Relaxed point defects in P2O3 (P21/m)

Each is one defect in a periodic cell, named by the atoms that it adds and removes. Nearby atoms may have rearranged, and its site needn't be the most stable one. Unless it was free, the lattice is the bulk crystal's, which may come from another functional.

One interstitial Co atom (CoO36P24, charge +2, atomic moments summing to 1 μB), loosely relaxed in r2SCAN+rVV10:
61
Lattice="-6.2175 7.6917 0.2087 2.0228 7.6917 -6.2859 -4.1947 -7.6917 -6.0771" pbc="T T T"
P -4.015 3.326 -11.494
O -2.458 3.104 -10.969
O -2.514 0.572 -10.89
O -4.806 3.181 -10.064
O -4.872 0.662 -9.987
P -1.919 1.854 -10.038
O -2.691 5.743 -9.663
O -3.47 -1.96 -9.415
P -4.679 1.951 -8.971
P -8.041 5.719 -9.035
O -3.023 1.905 -8.821
P -4.074 5.797 -8.656
P -4.577 -1.987 -8.215
O -1.232 4.449 -8.11
O -1.156 6.986 -8.142
O -7.896 4.445 -7.992
O -7.875 6.923 -7.907
O -3.711 4.543 -7.67
O -3.633 7.062 -7.715
O -4.023 -3.273 -7.337
O -4.011 -0.762 -7.263
P -2.232 7.241 -6.854
P -2.317 4.283 -6.82
P -8.736 -0.493 -6.716
P -2.483 -0.522 -6.742
P -8.717 4.133 -6.626
O -2.148 5.767 -6.155
O -0.091 9.542 -6.062
O -2.246 -2.066 -5.986
O -8.614 -1.966 -6.023
O -6.396 1.902 -6.043
O -6.289 9.58 -5.944
P -6.074 3.39 -5.48
P 0.092 3.337 -5.388
P -6.2 0.472 -5.267
P -5.994 8.103 -5.327
P 0.118 8.094 -5.323
O -4.556 3.167 -4.91
O -4.649 0.654 -4.74
O -4.484 8.347 -4.724
O -4.587 10.866 -4.61
Co -1.582 -2.108 -4.109
O -0.669 0.49 -4.134
O -0.761 3.027 -4.019
O -6.949 3.382 -4.042
O -7.01 0.826 -3.884
P -4.046 1.941 -3.917
P -4.001 9.592 -3.74
O -5.145 5.719 -3.411
P -0.603 1.74 -3.008
P -3.483 5.741 -2.994
P -6.831 2.113 -2.884
P -3.234 -1.986 -2.792
O -5.185 2.079 -2.74
O -5.176 9.485 -2.584
P -6.331 5.699 -2.346
O -3.541 4.473 -1.952
O -3.578 7.004 -1.949
O -6.029 4.465 -1.404
O -6.069 6.947 -1.411
P -4.498 4.249 -0.642

One interstitial Co atom (CoO36P24, charge +4, atomic moments summing to 1 μB), loosely relaxed in r2SCAN+rVV10:
61
Lattice="-6.2175 7.6917 0.2087 2.0228 7.6917 -6.2859 -4.1947 -7.6917 -6.0771" pbc="T T T"
O -3.987 1.701 -11.899
P -3.447 0.308 -11.321
P -4.087 3.204 -11.279
O -2.092 0.784 -10.553
O -2.499 3.261 -10.547
O -4.907 2.835 -9.918
O -4.45 0.274 -9.749
O -3.045 -1.875 -9.569
P -1.819 2.064 -9.551
O -3.481 5.741 -9.452
P -1.878 5.656 -9.306
P -4.777 9.531 -9.172
P -7.632 5.936 -9.101
P -4.399 -1.384 -8.827
P -4.668 1.723 -8.77
O -3.054 1.924 -8.492
P -4.478 6.117 -8.154
O -1.655 4.652 -8.094
O -7.505 4.57 -8.04
O -7.64 7.085 -7.919
O -3.734 7.5 -7.689
O -3.808 -0.88 -7.415
P -2.141 7.711 -7.313
O -3.905 5.068 -7.062
P -2.297 -0.388 -6.786
P -7.991 4.343 -6.61
P -2.342 4.862 -6.553
O -3.059 -4.065 -6.543
O -1.892 6.425 -6.339
O -6.85 1.702 -6.157
O -1.954 -1.97 -6.015
O -6.349 9.821 -5.939
P -6.59 3.068 -5.474
P -6.36 0.245 -5.391
P 0.271 3.54 -5.389
O -5.069 3.256 -5.311
P -6.177 8.332 -5.293
O -4.788 0.72 -5.118
Co -3.319 -3.043 -4.849
O -4.608 8.357 -4.84
O -4.4 10.877 -4.717
P -4.188 2.042 -4.364
O -0.719 0.81 -4.074
O -7.274 3.105 -4.077
O -0.51 3.33 -3.955
O -7.022 0.573 -3.923
P -3.927 9.528 -3.888
O -5.48 5.681 -3.514
P -3.833 5.677 -3.309
O -5.186 2.062 -3.07
P -0.425 2.015 -2.965
O -4.997 9.561 -2.648
O -3.499 -0.607 -2.48
O -3.673 4.361 -2.336
P -6.6 5.607 -2.319
O -3.683 6.87 -2.175
O -6.061 4.288 -1.493
O -6.074 6.818 -1.342
P -4.507 4.056 -0.946
P -4.533 6.97 -0.774
O -4.297 5.475 -0.155

One interstitial Li atom (LiO36P24, charge -1), loosely relaxed in r2SCAN+rVV10:
61
Lattice="-6.2175 7.6917 0.2087 2.0228 7.6917 -6.2859 -4.1947 -7.6917 -6.0771" pbc="T T T"
P -4.025 3.372 -11.584
O -2.518 0.628 -10.982
O -4.821 3.198 -10.159
O -4.872 0.681 -10.105
P -1.942 1.892 -10.114
O -3.246 -1.915 -9.555
O -3.236 6.125 -9.554
P -4.941 9.416 -9.208
P -4.696 1.954 -9.082
P -7.817 5.738 -9.146
O -3.048 1.903 -8.912
P -4.398 -1.911 -8.385
O -1.268 4.215 -8.379
P -4.31 5.773 -8.328
O -7.723 4.45 -8.114
O -7.663 6.965 -8.051
O -1.477 7.258 -8.136
O -3.691 4.445 -7.688
O -3.886 -3.207 -7.499
O -3.817 -0.692 -7.441
O -3.821 6.918 -7.254
P -2.092 4.107 -7.108
P -2.283 -0.523 -6.863
P -8.578 4.218 -6.738
P -2.27 7.095 -6.696
P -8.437 -0.098 -6.497
O -1.911 5.594 -6.305
O -2.092 -2.028 -6.198
O -0.095 9.585 -6.159
O -6.312 1.791 -6.08
O -6.2 9.574 -5.994
O -8.528 -1.641 -5.887
P -6.429 0.213 -5.533
P 0.172 3.368 -5.514
P 0.128 8.113 -5.454
P -5.978 3.167 -5.319
P -5.988 8.125 -5.273
O -4.493 -4.542 -4.75
O -4.465 8.356 -4.683
O -4.495 10.875 -4.711
O -4.524 2.821 -4.64
O -3.927 0.457 -4.083
O -0.647 0.665 -4.118
O -0.662 3.154 -4.114
O -7.054 0.518 -4
O -6.971 3.039 -3.975
P -3.941 9.634 -3.794
Li -2.173 -3.144 -3.498
P -3.736 -1 -3.354
P -3.985 1.948 -3.367
O -5.244 5.882 -3.241
P -0.518 1.9 -3.029
P -3.655 5.99 -2.935
O -5.096 9.635 -2.624
O -5.369 1.775 -2.514
P -6.572 5.801 -2.179
O -3.573 7.289 -1.918
O -3.506 4.786 -1.815
O -6.506 7.072 -1.375
O -5.923 4.607 -1.154
P -4.454 4.566 -0.483

One interstitial Li atom (LiO36P24, atomic moments summing to 0.6 μB), loosely relaxed in r2SCAN+rVV10:
61
Lattice="-6.2175 7.6917 0.2087 2.0228 7.6917 -6.2859 -4.1947 -7.6917 -6.0771" pbc="T T T"
P -4.011 3.43 -11.529
O -2.479 0.697 -10.975
O -4.837 0.713 -10.092
P -1.914 1.952 -10.078
O -4.811 3.236 -10.113
O -3.276 6.168 -9.563
O -3.261 -1.852 -9.505
P -4.95 9.567 -9.158
P -7.833 5.791 -9.084
P -4.674 1.982 -9.049
O -3.026 1.936 -8.887
O -1.226 4.299 -8.436
P -4.414 -1.907 -8.34
P -4.306 5.792 -8.295
O -1.479 7.328 -8.197
O -7.742 4.45 -8.126
O -7.688 6.954 -7.924
O -3.641 4.477 -7.68
O -3.909 -3.249 -7.521
O -3.849 -0.741 -7.321
O -3.792 6.948 -7.241
P -2.024 4.167 -7.149
P -8.602 4.142 -6.772
P -2.312 -0.602 -6.733
P -8.738 -0.342 -6.655
P -2.234 7.146 -6.725
O -1.833 5.653 -6.348
O -2.128 -2.149 -6.134
O -0.065 9.652 -6.127
O -6.366 1.75 -6.036
O -6.21 9.507 -5.962
O -8.567 -1.815 -5.939
P 0.192 3.328 -5.55
P -6.585 0.248 -5.423
P -6.01 3.19 -5.371
P 0.157 8.175 -5.436
P -5.989 8.075 -5.215
O -4.474 -4.469 -4.706
O -4.553 2.866 -4.701
O -4.476 10.834 -4.737
O -4.462 8.319 -4.634
O -4.04 0.48 -4.147
O -0.646 3.161 -4.14
O -0.631 0.656 -4.04
O -6.976 3.137 -3.998
O -7.124 0.614 -3.914
P -3.92 9.62 -3.786
Li -2.289 -3.048 -3.686
P -3.788 -0.952 -3.396
P -3.987 1.969 -3.447
O -5.226 5.783 -3.314
P -0.512 1.955 -3.024
P -3.606 5.89 -2.982
O -5.083 9.661 -2.614
O -5.362 1.866 -2.549
P -6.443 5.745 -2.214
O -3.5 4.665 -1.886
O -3.625 7.166 -1.935
O -5.936 4.513 -1.259
O -6.068 7.021 -1.292
P -4.44 4.401 -0.561

One interstitial Li atom (LiO72P48, charge +1), loosely relaxed in r2SCAN+rVV10:
121
Lattice="2.1719 0 12.363 8.2403 -7.6917 -6.4946 8.2403 7.6917 -6.4946" pbc="T T T"
O 13.835 0.634 -10.77
P 13.975 1.893 -9.709
P 14.192 -1.979 -9.062
O 14.755 -0.782 -8.072
P 16.284 -0.574 -7.511
P 10.076 -3.379 -7.328
P 10.072 -0.443 -7.342
P 10.161 4.291 -7.315
O 10.305 -1.907 -6.649
O 12.413 1.905 -6.59
O 10.357 5.767 -6.633
P 12.63 0.436 -5.902
P 12.648 3.374 -5.906
O 14.179 0.633 -5.338
O 7.948 0.612 -5.173
O 7.954 3.136 -5.176
O 7.966 -7.056 -5.129
O 7.967 -4.533 -5.114
O 11.828 -4.485 -4.474
O 11.805 0.646 -4.496
O 11.813 3.171 -4.504
P 14.731 1.9 -4.432
O 5.593 -4.535 -4.264
O 5.578 0.614 -4.318
P 8.506 1.869 -4.271
O 5.587 3.136 -4.317
P 8.518 -5.795 -4.216
O 13.338 -1.926 -3.849
O 7.111 -1.953 -3.69
O 7.107 5.758 -3.734
P 14.944 -1.936 -3.591
P 8.761 -1.957 -3.502
P 8.754 5.751 -3.544
P 11.939 1.913 -3.445
P 5.717 1.87 -3.262
O 13.589 1.902 -3.248
O 7.371 1.878 -3.076
O 7.384 -5.811 -3.021
P 12.17 -1.916 -2.661
O 15.107 -0.669 -2.591
P 5.981 -1.953 -2.498
O 8.877 4.436 -2.54
O 8.901 -3.217 -2.444
O 8.902 -0.694 -2.447
O 8.889 6.938 -2.401
O 12.718 -3.17 -1.751
O 12.731 -0.653 -1.767
O 12.756 4.486 -1.829
O 6.496 4.405 -1.705
O 6.528 -3.214 -1.593
O 6.53 -0.691 -1.592
P 14.263 -0.441 -1.177
P 8.022 4.133 -1.193
P 14.244 -3.39 -1.147
P 8.074 -3.424 -1.037
P 8.076 -0.488 -1.041
P 1.903 -0.456 -0.826
O 14.488 -1.91 -0.492
O 8.309 -1.955 -0.352
O 10.413 1.862 -0.363
O 8.268 5.578 -0.36
O 10.365 -5.835 -0.296
O 4.198 1.957 -0.079
P 16.832 0.44 0.183
P 10.694 3.345 0.226
P 10.582 -4.352 0.381
P 10.59 0.412 0.398
P 4.414 0.48 0.6
P 4.413 3.422 0.616
O 12.133 -4.54 0.931
O 12.185 3.15 0.864
O 12.125 0.635 0.98
O 5.948 -4.533 1.152
O 5.957 0.685 1.168
O 5.969 3.211 1.185
Li 8.697 5.044 1.491
O 9.774 3.275 1.637
O 9.8 -7.09 1.81
O 9.765 -4.564 1.791
O 9.733 0.744 1.767
P 12.696 1.913 1.843
O 3.583 0.683 2.003
P 6.499 1.931 2.089
O 11.272 -1.926 2.376
O 11.424 5.752 2.365
O 5.093 -1.932 2.574
P 12.922 -1.924 2.563
P 6.745 -1.925 2.766
P 9.872 2.021 2.786
P 9.925 -5.809 2.859
O 11.575 -5.796 3.04
O 11.511 2.016 2.984
P 3.708 1.935 3.069
O 5.361 1.934 3.269
P 10.288 5.752 3.542
O 13.071 -3.177 3.624
P 10.143 -1.924 3.575
O 13.065 -0.654 3.609
O 13.173 4.497 3.651
O 6.887 -3.192 3.816
P 3.96 -1.942 3.763
O 6.872 -0.667 3.827
O 6.85 4.502 3.935
O 10.764 7.012 4.446
O 10.701 -3.179 4.483
O 10.697 -0.65 4.464
O 10.783 4.503 4.456
O 4.501 -0.684 4.679
P 6.065 -3.411 5.221
P 6.048 -0.472 5.236
O 6.279 -1.944 5.917
O 8.346 1.874 5.946
O 8.362 -5.783 5.997
P 8.573 0.401 6.636
P 8.58 3.339 6.637
P 8.594 -4.316 6.693
P 2.392 0.406 6.896
O 3.93 0.634 7.443
P 4.468 1.911 8.342
P 4.846 -1.931 9.09
O 4.92 -0.665 10.144
